Relaxed structures: P21/m ZrS3(001) on F-43m GaAs(110)

4 cells of ZrS3(001) on 3 of GaAs(110), with [010] along [1-1-2]; the film is strained by −4.9% and −4.9% in the plane and +3.2% along its normal. The learned potential PET-MAD placed the film on the substrate, for up to three pairs of terminations. DFT then relaxed up to 6 Å on each side of the interface, with the rest of the substrate held and the rest of the film rigid, and the same atoms of each slab alone.

The strained slab of P21/m ZrS3(001) alone (72 S and 24 Zr atoms), relaxed in r2SCAN+rVV10:
96
Lattice="3.9949 5.6497 0 -7.9899 5.6497 0 0 0 38.4" pbc="T T F"
S -0.172 2.494 6.879
S -1.866 3.692 6.901
S -4.166 5.318 6.879
S 1.83 5.316 6.885
S -5.86 6.516 6.9
S 0.136 6.514 6.895
S -2.164 8.14 6.885
S -3.857 9.338 6.894
Zr -2.009 1.675 8.508
Zr -6.004 4.499 8.508
Zr -0.012 4.5 8.508
Zr -4.006 7.324 8.508
S -0.012 0.262 9.473
S -4.007 3.087 9.473
S 1.986 3.087 9.473
S -2.009 5.912 9.473
S -1.01 3.087 10.442
S -5.005 5.911 10.442
S 0.987 5.912 10.442
S -3.008 8.736 10.442
Zr 0.987 1.674 11.405
Zr -3.008 4.499 11.405
Zr 2.984 4.499 11.405
Zr -1.011 7.323 11.405
S -0.854 0.866 13.02
S -3.168 2.491 13.028
S -4.849 3.691 13.02
S 1.144 3.691 13.02
S -7.163 5.316 13.028
S -1.171 5.316 13.028
S -2.851 6.516 13.02
S -5.166 8.141 13.028
S -1.085 3.128 16.137
S -2.761 4.33 16.147
S -5.08 5.952 16.137
S 0.913 5.952 16.137
S -6.756 7.155 16.147
S -0.764 7.155 16.147
S -3.082 8.777 16.137
S -4.758 9.979 16.147
Zr -2.918 2.313 17.762
Zr -6.913 5.138 17.762
Zr -0.921 5.138 17.762
Zr -4.916 7.963 17.762
S -0.919 0.902 18.713
S -4.914 3.727 18.713
S 1.079 3.727 18.713
S -2.916 6.552 18.713
S -1.918 3.725 19.689
S -5.913 6.55 19.689
S 0.08 6.549 19.689
S -3.915 9.374 19.689
Zr 0.081 2.314 20.641
Zr -3.914 5.139 20.641
Zr 2.079 5.139 20.641
Zr -1.916 7.964 20.641
S -0.079 0.306 22.264
S -1.759 1.506 22.256
S -4.074 3.131 22.264
S 1.919 3.131 22.264
S -5.754 4.331 22.256
S 0.238 4.331 22.256
S -2.076 5.956 22.264
S -3.756 7.156 22.256
S 0.329 2.145 25.383
S -1.99 3.768 25.373
S -3.666 4.97 25.383
S 2.326 4.97 25.383
S -5.985 6.593 25.373
S 0.007 6.593 25.373
S -1.669 7.795 25.383
S -3.987 9.418 25.373
Zr -3.824 2.953 26.998
Zr -7.819 5.778 26.998
Zr -1.826 5.778 26.998
Zr -5.821 8.603 26.998
S -1.825 1.54 27.954
S -5.82 4.365 27.954
S 0.172 4.365 27.954
S -3.823 7.19 27.954
S -2.825 4.365 28.916
S -6.82 7.19 28.916
S -0.828 7.19 28.916
S -4.823 10.015 28.916
Zr -0.827 2.954 29.877
Zr -4.822 5.779 29.877
Zr 1.17 5.779 29.877
Zr -2.825 8.604 29.877
S -0.991 0.95 31.507
S -2.675 2.144 31.489
S -4.986 3.775 31.507
S 1.007 3.775 31.507
S -6.67 4.968 31.489
S -0.677 4.968 31.489
S -2.988 6.6 31.507
S -4.672 7.793 31.489
